Relaxed crystal structures

PrMgRh (Pnma), relaxed in r2SCAN:
{"group": "Pnma", "cell": {"a": 7.257, "b": 4.194, "c": 8.706}, "sites": [["Pr", "4c", 0.0373, 0.25, 0.1796], ["Mg", "4c", 0.1327, 0.25, 0.5566], ["Rh", "4c", 0.2546, 0.25, 0.8744]]}
